Relaxed surfaces of Cs2HgSiTe4 (P-1)

Miller indices refer to the conventional cell with roughly a = 7.0 Å, b = 7.9 Å, c = 12.9 Å, alpha = 90.9°, beta = 95.0°, gamma = 112.8°. A slab's termination, or an adsorbate's site, needn't be the most stable one. Unless it was free, the lattice is the bulk crystal's, which may come from another functional.

A (001) slab (4 Cs, 2 Hg, 2 Si and 8 Te atoms), relaxed in r2SCAN+rVV10:
16
Lattice="6.9904 0 0 -3.0427 7.2488 0 0 0 26.4848" pbc="T T F"
Cs 4.283 1.774 8.297
Te 3.983 6.186 8.439
Te 0.859 3.573 8.635
Si 2.408 5.015 10.01
Hg -1.07 5.025 10.203
Te 0.973 6.598 11.381
Te 3.854 3.704 11.643
Cs 0.535 1.247 11.685
Te -1.026 2.853 14.841
Cs 2.293 5.31 14.799
Te -1.188 7.207 15.104
Hg 3.897 1.532 16.282
Si 0.419 1.542 16.474
Te 1.969 2.983 17.85
Te 5.835 0.37 18.045
Cs -1.455 4.783 18.188

A (01-1) slab (8 Cs, 4 Hg, 4 Si and 16 Te atoms), relaxed in r2SCAN+rVV10:
32
Lattice="6.9904 0 0 -2.8274 14.3954 0 0 0 27.2932" pbc="T T F"
Te 0.994 8.318 8.251
Cs 1.491 12.229 8.426
Cs -0.567 4.772 8.557
Te -0.103 0.901 8.758
Te -2 10.983 9.412
Te 2.931 3.664 9.791
Hg 3.113 8.867 9.985
Si -0.424 9.176 10.179
Si 1.454 1.758 10.555
Hg 4.92 1.786 10.624
Te 5.167 7.298 11.151
Te 0.117 14.261 11.347
Te 1.174 10.035 11.916
Te -0.014 2.644 12.42
Cs 1.713 6.124 12.605
Cs 3.707 13.05 12.603
Cs 3.355 1.668 14.688
Cs -1.466 9.138 14.69
Te 5.082 5.148 14.873
Te 1.066 12.152 15.377
Te 2.123 7.927 15.946
Te 6.892 0.494 16.142
Hg 0.148 6.006 16.669
Si 3.614 6.034 16.738
Si 2.664 13.011 17.115
Hg -0.872 13.32 17.308
Te 2.137 4.129 17.502
Te 4.24 11.204 17.881
Te 5.171 6.891 18.535
Cs 5.635 3.02 18.736
Cs 0.75 9.958 18.867
Te 1.246 13.869 19.042

A (100) slab (8 Cs, 4 Hg, 4 Si and 16 Te atoms), relaxed in r2SCAN+rVV10 with the first 14 atoms held:
32
Lattice="7.8615 0 0 -0.2045 12.8813 0 0 0 28.767" pbc="T T F"
Te 2.051 10.622 12.061
Si 3.65 2.771 12.411
Cs -0.004 0.875 12.776
Cs 4.065 7.485 12.942
Hg -0.003 8.896 13.12
Te 1.873 4.32 13.368
Te 4.138 1.039 14.164
Te 5.969 10.541 14.603
Te 0.373 7.26 15.399
Hg 2.249 2.683 15.647
Cs 6.043 4.095 15.825
Cs 2.25 10.705 15.991
Si 6.457 8.808 16.356
Te 0.195 0.957 16.706
Te 1.197 10.649 7.993
Cs 0.048 4.774 9.004
Te 2.924 7.475 9.005
Cs 4.905 11.003 9.164
Si 1.286 9.292 9.999
Te 2.875 2.17 10.071
Hg 3.603 5.036 10.162
Te 7.011 8.08 10.581
Te 5.725 4.172 11.994
Te 4.383 7.408 16.773
Te 3.097 3.5 18.186
Hg 6.504 6.544 18.605
Te 7.233 9.409 18.696
Si 0.96 2.287 18.768
Cs 5.203 0.576 19.603
Te 7.183 4.104 19.762
Cs 2.198 6.806 19.763
Te 1.049 0.931 20.774

A (011) slab (8 Cs, 4 Hg, 4 Si and 16 Te atoms), relaxed in r2SCAN+rVV10 with the first 8 atoms held:
32
Lattice="6.9904 0 0 -1.9224 15.0762 0 0 0 27.7194" pbc="T T F"
Te -0.957 14.713 12.598
Cs 1.286 3.621 13.034
Te 0.047 7.349 12.994
Cs 0.368 11.148 13.368
Cs 4.485 0.306 14.352
Te 4.806 4.105 14.725
Cs 3.567 7.833 14.686
Te 3.887 11.817 15.121
Te 0.918 0.432 8.575
Cs -1.384 11.758 8.652
Te -0.138 8.08 8.968
Cs -0.071 4.199 9.165
Te 1.987 12.992 10.304
Hg 4.013 15.001 10.536
Si 0.518 15.051 10.553
Te 3.948 1.974 10.828
Hg 1.952 8.023 10.816
Te 3.862 5.842 10.852
Si 5.452 7.776 11.072
Te 4.026 9.848 11.447
Te 0.826 1.605 16.272
Si 6.391 3.678 16.647
Hg 2.9 3.431 16.904
Te 0.991 5.612 16.868
Te 0.904 9.48 16.892
Hg -1.083 11.529 17.183
Si 2.412 11.48 17.166
Te 0.944 13.538 17.415
Cs 4.924 7.255 18.555
Te 4.99 3.374 18.751
Te 3.935 11.022 19.144
Cs 4.314 14.772 19.068

A (111) slab (12 Cs, 6 Hg, 6 Si and 24 Te atoms), relaxed in r2SCAN+rVV10 with the first 16 atoms held:
48
Lattice="12.3777 0 0 -6.2086 13.8723 0 0 0 26.5786" pbc="T T F"
Si 1.464 13.186 11.972
Te 5.742 0.921 12.371
Cs 1.305 0.873 12.551
Hg 4.509 5.709 12.643
Te 9.79 0.339 12.912
Cs -1.671 7.884 12.853
Te 0.882 11.033 13.128
Te 6.902 7.189 13.28
Te -3.806 11.152 13.299
Te 2.214 7.308 13.45
Te -0.485 4.13 13.666
Cs 4.768 10.457 13.725
Hg -1.413 12.632 13.935
Cs 8 3.596 14.028
Te 3.563 3.548 14.208
Si 1.632 5.155 14.607
Si 0.92 1.086 8.737
Te -1.036 2.559 8.67
Te 3.104 1.997 8.864
Cs 6.96 2.451 8.877
Te 0.203 8.726 8.978
Hg -2.066 7.428 9.198
Cs 3.884 9.354 9.169
Te 6.629 12.638 9.298
Te 1.866 12.706 9.506
Te 7.766 8.87 9.585
Te 5.105 5.669 9.89
Cs -1.897 11.799 9.923
Hg 10.38 0.309 10.094
Cs 1.238 5.262 10.247
Te 9.149 5.16 10.415
Si 7.212 6.763 10.789
Si -4.116 11.579 15.789
Te 6.325 13.181 16.164
Cs 1.858 13.079 16.332
Hg -1.075 4.16 16.485
Cs 4.993 6.543 16.655
Te -2.009 12.672 16.688
Te 7.708 9.471 16.994
Te 1.23 5.635 17.072
Te 8.845 5.703 17.28
Cs -0.788 8.988 17.41
Hg 5.162 10.914 17.38
Te 2.894 9.616 17.601
Cs 2.344 2.018 17.701
Te 6.2 2.472 17.715
Si 8.385 3.383 17.841
Te 10.341 1.91 17.908

A (01-2) slab (12 Cs, 6 Hg, 6 Si and 24 Te atoms), relaxed in r2SCAN+rVV10:
48
Lattice="6.9904 0 0 0.2153 18.8369 0 0 0 32.1933" pbc="T T F"
Te 5.954 10.942 8.186
Cs 5.474 14.682 9.067
Hg 3.961 11.304 10.115
Te 1.956 13.294 10.103
Te 7.115 18.039 10.083
Te 2.009 9.194 10.224
Si 0.495 11.218 10.165
Cs 5.519 7.81 10.805
Cs 0.454 2.755 11.523
Hg 2.24 17.952 11.9
Te 3.906 1.32 12.065
Te 6.003 11.406 12.213
Si 5.696 18.196 12.186
Te 4.295 16.098 12.452
Te 2.921 5.647 12.851
Cs 0.795 14.547 13.533
Cs 2.396 9.601 13.979
Te 0.297 18.434 14.115
Te 5.933 7.881 14.68
Si 4.499 5.802 14.812
Te 6.034 3.789 14.89
Hg 0.971 5.918 14.99
Te 4.146 12.848 15.303
Cs 2.613 2.199 15.77
Cs 4.592 16.638 16.423
Te 3.059 5.988 16.89
Hg 6.235 12.919 17.203
Te 1.172 15.048 17.303
Si 2.707 13.035 17.381
Te 1.272 10.956 17.513
Te 6.908 0.403 18.078
Cs 4.81 9.236 18.214
Cs 6.411 4.29 18.66
Te 4.285 13.19 19.343
Te 2.91 2.739 19.741
Si 1.51 0.641 20.007
Te 1.203 7.431 19.98
Te 3.299 17.517 20.128
Hg 4.965 0.885 20.294
Cs 6.752 16.081 20.671
Cs 1.686 11.027 21.388
Si 6.711 7.619 22.029
Te 5.197 9.643 21.969
Te 0.091 0.798 22.11
Te 5.249 5.543 22.09
Hg 3.245 7.532 22.078
Cs 1.731 4.155 23.126
Te 1.252 7.895 24.008

A (-111) slab (8 Cs, 4 Hg, 4 Si and 16 Te atoms), relaxed in r2SCAN+rVV10 with the first 12 atoms held:
32
Lattice="8.254 0 0 2.1998 13.9404 0 0 0 26.3515" pbc="T T F"
Hg 3.813 1.87 11.613
Si 1.599 8.682 11.86
Te 3.621 10.201 11.925
Te 6.252 3.241 12.103
Cs 5.811 7.088 12.358
Cs 2.519 13.925 12.518
Cs 6.792 11.54 13.834
Cs 1.3 4.437 13.994
Te 9.113 8.284 14.249
Te 3.489 1.323 14.427
Si 5.511 2.842 14.492
Hg 3.297 9.654 14.738
Te 2.419 12.939 8.345
Cs 6.171 2.228 8.389
Te 5.938 5.963 8.399
Cs 4.893 9.606 8.442
Si 2.013 0.286 9.194
Hg 8.275 6.282 9.46
Te 1.848 2.685 9.727
Te 6.255 13.21 10.051
Te 8.096 9.822 10.574
Te 2.371 6.529 10.732
Te 4.74 4.995 15.62
Te 7.269 1.703 15.778
Te 3.055 12.255 16.301
Te 5.263 8.839 16.624
Hg 7.089 5.243 16.891
Si 5.097 11.239 17.158
Cs 2.217 1.918 17.909
Te 1.172 5.561 17.952
Cs 9.194 9.297 17.962
Te 6.891 12.526 18.007

A (-112) slab (12 Cs, 6 Hg, 6 Si and 24 Te atoms), relaxed in r2SCAN+rVV10 with the first 28 atoms held:
48
Lattice="8.254 0 0 -2.7109 17.3026 0 0 0 33.1563" pbc="T T F"
Te 3.139 11.578 12.737
Cs 1.3 3.54 13.237
Cs -2.392 16.153 13.294
Te -1.289 12.439 13.948
Te 5.432 8.504 14.086
Si 5.511 2.196 14.228
Si 4.943 10.982 14.382
Te 5.022 4.674 14.523
Te 3.489 0.739 14.662
Cs 1.881 14.327 15.316
Cs 0.9 9.638 15.372
Te 7.315 1.6 15.872
Hg 7.157 4.463 16.371
Te 1.341 5.918 16.386
Te 4.202 11.385 16.77
Hg -1.613 12.84 16.786
Te -1.772 15.703 17.284
Cs 3.662 2.975 17.841
Cs 4.643 7.665 17.784
Te 2.054 16.564 18.495
Te 0.521 12.628 18.633
Si 0.601 6.32 18.775
Si 0.032 15.107 18.929
Te 0.111 8.799 19.07
Te 6.832 4.863 19.209
Cs 7.935 1.149 19.863
Cs 4.243 13.762 19.919
Te 2.404 5.724 20.419
Te 0.112 6.927 8.253
Te 3.932 8.088 9.264
Te 2.16 4.126 9.433
Si 1.915 6.682 9.854
Hg 4.166 2.874 10.707
Cs -0.786 9.889 10.749
Cs 6.283 5.773 11.087
Te 6.398 1.798 11.84
Hg 3.64 8.908 11.878
Te 1.375 7.117 12.298
Te 4.168 10.186 20.858
Hg 1.903 8.394 21.279
Te -0.854 15.505 21.316
Cs -0.739 11.529 22.069
Cs 6.329 7.414 22.407
Hg 1.377 14.428 22.449
Si 3.628 10.621 23.302
Te 3.383 13.176 23.723
Te 1.611 9.215 23.892
Te 5.431 10.376 24.904

A (-112) slab (20 Cs, 10 Hg, 10 Si and 40 Te atoms), relaxed in r2SCAN+rVV10 with the first 28 atoms held:
80
Lattice="8.254 0 0 -2.7109 17.3026 0 0 0 42.2502" pbc="T T F"
Te -1.772 15.703 17.284
Cs 3.662 2.975 17.841
Cs 4.643 7.665 17.784
Te 2.054 16.564 18.495
Te 0.521 12.628 18.633
Si 0.601 6.32 18.775
Si 0.032 15.107 18.929
Te 0.111 8.799 19.07
Te 6.832 4.863 19.209
Cs 7.935 1.149 19.863
Cs 4.243 13.762 19.919
Te 2.404 5.724 20.419
Hg 2.246 8.587 20.918
Te 4.685 10.042 20.933
Te -0.709 15.51 21.317
Hg 1.73 16.965 21.333
Te 4.282 2.525 21.831
Cs -0.268 11.79 22.331
Cs 7.005 7.1 22.388
Te -0.146 3.386 23.042
Te 3.864 16.753 23.18
Si 3.944 10.445 23.322
Si 6.086 1.929 23.476
Te 3.455 12.924 23.617
Te 1.922 8.988 23.756
Cs 3.024 5.274 24.41
Cs 2.043 0.584 24.466
Te 5.747 9.849 24.966
Te 0.159 7.052 8.307
Te 4.029 8.085 9.307
Te 2.104 4.18 9.519
Si 1.969 6.744 9.891
Cs -0.686 9.985 10.748
Hg 4.114 2.914 10.759
Cs 6.38 5.765 11.125
Te 6.33 1.776 11.847
Hg 3.737 8.954 11.912
Te 1.466 7.188 12.344
Te 3.299 11.712 12.644
Cs 1.228 3.601 13.4
Cs -2.397 16.151 13.419
Te -1.137 12.514 13.924
Te 5.635 8.637 14.065
Si 5.366 2.126 14.207
Si 5.056 11.078 14.315
Te 4.952 4.63 14.507
Te 3.372 0.729 14.557
Cs 1.06 9.64 15.299
Cs 1.939 14.39 15.394
Te 7.209 1.555 15.83
Hg 7.084 4.451 16.362
Te 1.297 5.911 16.387
Te 4.26 11.436 16.705
Hg -1.578 12.858 16.783
Hg 5.554 12.694 25.467
Te -0.285 14.116 25.545
Te 5.389 2.338 25.863
Hg -0.397 3.798 25.888
Te -0.522 6.694 26.421
Cs 2.036 11.161 26.856
Cs 2.915 15.912 26.951
Te 1.735 3.619 27.743
Te 3.314 7.52 27.693
Si -1.08 14.474 27.935
Si 1.321 6.123 28.043
Te -1.659 16.915 28.185
Te 5.113 13.038 28.326
Cs 6.373 9.401 28.831
Cs 5.459 4.648 28.85
Te 0.676 13.84 29.607
Te 5.22 1.062 29.906
Hg 0.239 16.598 30.338
Te 0.357 6.473 30.403
Cs 0.307 2.484 31.125
Hg 2.572 5.335 31.492
Cs 4.662 15.567 31.502
Si 4.718 1.505 32.359
Te 4.582 4.07 32.731
Te 2.658 0.165 32.943
Te 6.528 1.197 33.943

A (1-21) slab (12 Cs, 6 Hg, 6 Si and 24 Te atoms), relaxed in r2SCAN+rVV10 with the first 20 atoms held:
48
Lattice="13.1219 0 0 5.9789 13.3968 0 0 0 27.6418" pbc="T T F"
Si 7.059 8.386 11.884
Te 9.154 9.803 11.934
Te 1.184 0.218 12.013
Si 3.279 1.636 12.064
Te 5.083 9.83 12.451
Cs 13.023 10.106 12.584
Cs 3.407 6.289 13.066
Te 12.437 6.246 13.289
Te 7.359 6.509 13.559
Hg 9.977 7.608 13.615
Hg 6.188 1.288 14.027
Te 8.806 2.387 14.083
Te 3.728 2.65 14.353
Cs 12.758 2.607 14.576
Cs 9.12 12.187 15.057
Te 17.061 12.463 15.191
Si 12.886 7.26 15.578
Te 14.981 8.678 15.628
Te 12.99 12.49 15.707
Si 9.105 0.51 15.758
Te 16.491 11.003 8.18
Si 14.417 9.832 8.738
Te 12.296 10.854 8.66
Cs 7.45 11.389 9.042
Te 6.72 7.456 9.542
Cs 10.878 7.236 9.58
Te 14.807 7.603 9.667
Hg 4.293 8.837 9.839
Te 3.048 3.493 10.321
Hg 13.491 3.453 10.446
Te 10.893 3.556 10.369
Cs 7.088 3.728 10.851
Cs 16.512 13.367 11.427
Te 5.326 0.285 11.464
Te 10.839 8.611 16.177
Cs 5.631 8.926 16.215
Cs 9.077 5.168 16.791
Hg 2.673 5.443 17.196
Te 5.272 5.34 17.273
Te 13.117 5.403 17.321
Hg 11.872 0.059 17.803
Te 1.358 1.293 17.975
Te 9.445 1.44 18.1
Cs 5.286 1.66 18.062
Cs 14.693 10.903 18.599
Si 7.726 12.461 18.904
Te 9.848 11.439 18.982
Te 5.653 11.29 19.462

A (1-22) slab (16 Cs, 8 Hg, 8 Si and 32 Te atoms), relaxed in r2SCAN+rVV10:
64
Lattice="13.1219 0 0 0.1519 14.9845 0 0 0 28.1006" pbc="T T F"
Te 3.07 2.309 8.614
Te 3.172 10.203 8.553
Hg 0.397 2.247 8.816
Si 1.138 8.881 8.779
Cs 10.726 6.127 8.929
Te 6.634 6.369 8.927
Te 12.079 9.801 8.929
Te 10.921 2.374 8.993
Te 1.534 6.498 9.114
Cs 10.887 13.636 9.052
Te 5.501 13.898 9.057
Cs 7.067 2.409 9.319
Hg 4.192 7.674 9.42
Cs 7.009 10.319 9.607
Te 1.369 13.771 9.615
Si 3.259 0.111 9.908
Si 7.008 6.73 11.422
Hg 6.359 14.295 11.751
Te 9.098 8.068 11.866
Cs 3.359 4.396 11.953
Te 8.828 0.342 12.17
Te 12.381 4.34 12.283
Te 4.987 7.972 12.251
Cs 3.234 11.739 12.29
Te 3.776 0.627 12.363
Te 11.208 11.835 12.477
Cs 12.762 0.542 12.631
Te 7.295 4.484 12.563
Cs 12.925 8.256 12.616
Hg 9.894 5.494 13.002
Te 7.095 11.81 13.087
Si 9.232 13.126 13.383
Si 12.912 4.836 14.718
Te 1.926 6.152 15.014
Hg 12.249 12.468 15.098
Cs 9.229 2.436 15.469
Cs 9.219 9.706 15.485
Te 1.727 13.478 15.538
Te 10.936 6.128 15.623
Te 5.093 2.351 15.737
Cs 5.787 6.224 15.811
Te 4.035 9.991 15.849
Te 9.762 13.622 15.818
Te 0.042 2.635 15.93
Cs 5.662 13.566 16.147
Te 13.046 9.894 16.235
Hg 2.663 3.668 16.35
Si 2.014 11.232 16.679
Si 5.611 2.867 18.193
Te 7.652 4.191 18.485
Cs 2.012 7.643 18.494
Hg 4.829 10.289 18.681
Cs 1.802 0.569 18.781
Te 3.52 4.064 19.044
Cs 11.257 4.327 19.049
Te 7.488 11.464 18.987
Te 11.07 0.603 19.108
Te 10.064 8.161 19.172
Te 2.388 11.593 19.174
Cs 11.417 11.836 19.171
Hg 8.472 0.73 19.284
Si 7.884 9.081 19.322
Te 5.8 0.669 19.487
Te 5.85 7.759 19.547

A (-121) slab (12 Cs, 6 Hg, 6 Si and 24 Te atoms), relaxed in r2SCAN+rVV10 with the first 16 atoms held:
48
Lattice="13.1219 0 0 4.5108 13.3726 0 0 0 26.9556" pbc="T T F"
Te 10.274 4.01 11.891
Te 5.196 4.379 11.971
Cs 14.226 4.466 12.18
Hg 4.15 9.207 12.317
Hg 7.656 3.063 12.451
Cs 10.702 7.803 12.588
Te 6.61 7.891 12.798
Te 14.654 8.26 12.877
Te 9.154 11.211 13.404
Te 5.083 11.518 13.82
Cs 13.023 11.822 13.778
Si 7.059 10.001 14.145
Si 10.574 3.371 14.324
Te 12.55 1.855 14.649
Cs 4.609 1.55 14.691
Te 8.479 2.162 15.065
Te 4.445 2.881 8.177
Hg 1.79 3.211 8.331
Te 12.295 3.268 8.276
Cs 8.52 3.286 8.409
Hg 11.613 6.137 8.897
Cs 5.251 6.745 9.005
Te 14.267 6.836 9.047
Te 9.082 6.93 9.127
Cs 8.882 10.948 9.571
Te 3.485 10.024 9.712
Te 12.563 10.593 10.243
Si 14.384 8.975 10.398
Si 4.652 2.24 10.647
Cs 11.99 0.372 10.874
Te 6.728 0.812 10.866
Te 2.641 1.027 11.387
Te 2.89 5.062 15.749
Te 10.923 5.432 15.803
Cs 6.918 5.565 15.767
Hg 10.055 10.361 15.976
Cs 3.394 8.866 16.11
Hg 13.326 4.121 16.293
Te 12.499 8.957 16.626
Te 7.434 9.424 16.608
Cs 5.802 12.901 17.266
Si 13.017 11.135 17.591
Te 11.16 12.677 17.569
Si 3.209 3.774 17.808
Cs 10.282 2.217 18.221
Te 15.212 11.738 18.331
Te 5.316 2.935 18.445
Te 1.104 3.189 18.897

A (-124) slab (20 Cs, 10 Hg, 10 Si and 40 Te atoms), relaxed in r2SCAN+rVV10 with the first 32 atoms held:
80
Lattice="13.1219 0 0 -4.2522 20.0382 0 0 0 30.2397" pbc="T T F"
Cs -0.099 9.589 13.129
Te 9.154 8.873 13.157
Te 5.083 9.359 13.332
Si 7.789 16.957 13.326
Te 8.239 19.46 13.279
Hg 4.15 6.602 13.362
Te 0.195 19.109 13.417
Cs 4.147 19.65 13.405
Cs 10.702 5.584 14.365
Te 1.532 6.124 14.353
Si 7.059 8.277 14.444
Te -3.356 15.875 14.438
Hg -2.423 18.632 14.408
Te 6.61 5.773 14.491
Cs 1.825 15.644 14.641
Te 5.695 16.361 14.613
Te 1.859 11.841 15.626
Cs 5.728 12.558 15.599
Te 5.196 2.391 15.749
Hg 9.977 9.57 15.832
Te -2.212 12.327 15.802
Si 0.494 19.926 15.796
Te 10.274 2.039 15.887
Cs 1.104 2.58 15.874
Cs 3.407 8.552 16.835
Te 7.359 9.093 16.823
Hg 7.656 1.562 16.878
Si -0.236 11.245 16.914
Te 2.471 18.843 16.907
Te -0.685 8.742 16.961
Cs 7.652 18.613 17.11
Te -1.6 19.329 17.083
Te 10.349 2.997 8.163
Cs 1.433 3.69 8.316
Te 6.193 3.304 8.543
Te 2.651 0.174 9.113
Hg 5.279 0.264 9.05
Te 3.679 19.826 9.433
Si 8.264 2.328 9.465
Cs 7.737 19.87 9.522
Cs 7.244 6.355 10.633
Hg 11.21 3.867 10.69
Te 3.189 6.074 10.704
Te -0.863 6.539 10.823
Te 2.433 16.431 10.765
Cs -1.619 16.922 10.877
Te 7.475 16.094 10.955
Si 1.874 14.107 11.262
Te -0.341 13.257 11.44
Cs 4.455 2.637 11.932
Te 8.728 3.045 11.874
Hg 4.921 15.433 11.928
Te 0.501 2.966 12.026
Si 1.09 5.432 11.956
Te 3.774 12.778 11.99
Cs 9.028 12.725 12.344
Cs -1.475 15.477 17.896
Te 11.305 5.198 18.213
Te 3.78 15.425 18.249
Si 10.716 2.732 18.283
Cs 7.351 5.526 18.308
Hg 2.633 12.769 18.312
Te 3.078 5.119 18.366
Te 7.895 14.945 18.8
Si 5.68 14.095 18.978
Te 0.079 12.108 19.284
Te 12.669 1.625 19.417
Cs 9.173 11.28 19.362
Te 8.617 2.09 19.535
Hg 0.596 4.296 19.55
Te 5.121 11.771 19.475
Cs 4.562 1.809 19.607
Cs -0.183 8.333 20.717
Si 3.542 5.836 20.775
Te 3.875 8.376 20.806
Te 9.154 7.989 21.127
Hg 6.527 7.9 21.19
Te 5.612 4.86 21.697
Cs 10.373 4.474 21.923
Te 1.457 5.167 22.077

A (-124) slab (32 Cs, 16 Hg, 16 Si and 64 Te atoms), relaxed in r2SCAN+rVV10 with the first 32 atoms held:
128
Lattice="13.1219 0 0 -4.2522 20.0382 0 0 0 37.6488" pbc="T T F"
Cs 3.407 8.552 16.835
Te 7.359 9.093 16.823
Hg 7.656 1.562 16.878
Si -0.236 11.245 16.914
Te 2.471 18.843 16.907
Te -0.685 8.742 16.961
Cs 7.652 18.613 17.11
Te -1.6 19.329 17.083
Te 7.686 14.81 18.096
Cs -1.567 15.526 18.069
Te 11.023 5.359 18.218
Si 10.574 2.856 18.266
Cs 6.931 5.549 18.344
Hg 2.682 12.539 18.301
Te 3.615 15.296 18.272
Te 2.979 5.008 18.356
Hg 0.361 4.531 19.347
Cs 9.234 11.521 19.305
Te 0.064 12.062 19.293
Te 12.55 1.774 19.377
Te 5.142 11.71 19.43
Si 5.591 14.214 19.383
Cs 4.609 1.543 19.58
Te 8.479 2.26 19.553
Cs 4.26 18.495 20.538
Te 0.391 17.778 20.566
Si 3.279 5.825 20.735
Te 3.728 8.328 20.688
Te -3.68 18.264 20.742
Te 8.806 7.977 20.826
Cs -0.364 8.517 20.814
Hg 8.509 15.508 20.771
Te 10.326 3.03 8.144
Cs 1.505 3.678 8.34
Te 6.166 3.346 8.578
Hg 5.269 0.248 9.107
Te 2.647 0.184 9.241
Te 3.678 19.849 9.378
Si 8.246 2.353 9.458
Cs 7.712 19.875 9.534
Hg 11.203 3.918 10.647
Cs 7.305 6.384 10.643
Te 3.121 6.186 10.713
Te 2.376 16.415 10.77
Te -0.889 6.593 10.871
Te 7.506 16.066 10.891
Cs -1.631 16.86 10.905
Si 1.864 14.079 11.292
Te -0.33 13.218 11.607
Hg 4.9 15.504 11.822
Te 8.745 3.033 11.869
Te 3.813 12.764 11.878
Cs 4.441 2.703 11.971
Te 0.479 3.004 12.036
Si 1.054 5.466 11.996
Cs 1.182 9.575 12.525
Cs 9.005 12.668 12.458
Te 9.181 8.842 13.165
Hg 4.154 6.607 13.339
Te 5.138 9.415 13.276
Si 7.795 16.918 13.271
Te 8.183 19.429 13.281
Cs 4.088 19.61 13.337
Te 0.175 19.137 13.424
Cs 10.733 5.549 14.321
Te 1.555 6.127 14.402
Si 7.058 8.309 14.435
Te -3.334 15.898 14.405
Hg -2.453 18.701 14.404
Te 6.586 5.809 14.475
Te 5.679 16.264 14.502
Cs 1.691 15.655 14.749
Te 1.849 11.853 15.621
Cs 5.687 12.518 15.664
Te 5.192 2.394 15.771
Hg 10.009 9.578 15.813
Si 0.499 19.933 15.806
Te 10.269 2.027 15.891
Cs 1.086 2.591 15.864
Te -2.218 12.367 15.857
Te 5.261 4.703 21.792
Hg 6.156 7.491 21.836
Cs 1.956 14.479 21.785
Te 5.896 15.042 21.758
Si -1.708 17.175 21.842
Te -2.15 14.676 21.877
Cs 10.477 4.552 21.985
Te 1.194 5.217 22.028
Cs 1.352 1.414 22.9
Te 10.485 0.806 23.146
Te 6.377 1.172 23.244
Si 9.107 8.761 23.214
Te 1.488 10.943 23.247
Te 9.578 11.261 23.174
Hg 1.244 18.407 23.245
Cs 5.432 11.52 23.327
Te -1.384 17.971 24.224
Hg -1.112 10.462 24.31
Cs 7.825 17.498 24.312
Si 8.37 0.152 24.378
Te 11.026 7.655 24.372
Te 3.73 17.679 24.368
Te 6.983 8.228 24.484
Cs 1.861 7.495 25.124
Cs 7.16 4.402 25.191
Te 2.564 14.065 25.612
Si 1.989 11.604 25.653
Cs -1.398 14.367 25.678
Hg 11.265 1.566 25.827
Te -0.771 4.306 25.771
Te 7.42 14.037 25.78
Te 3.373 3.852 26.042
Si 1.178 2.99 26.357
Cs 4.674 0.21 26.743
Te 8.659 1.003 26.758
Te 3.932 10.476 26.778
Te 0.667 0.655 26.879
Te -0.078 10.884 26.936
Cs 8.86 10.686 27.005
Hg 4.961 13.152 27.002
Cs 4.2 17.233 28.115
Si 7.919 14.717 28.191
Te 8.234 17.259 28.27
Te 0.396 16.886 28.408
Hg -2.226 16.822 28.542
Te 9.999 13.724 29.071
Cs 1.537 13.391 29.309
Te 5.839 14.04 29.505
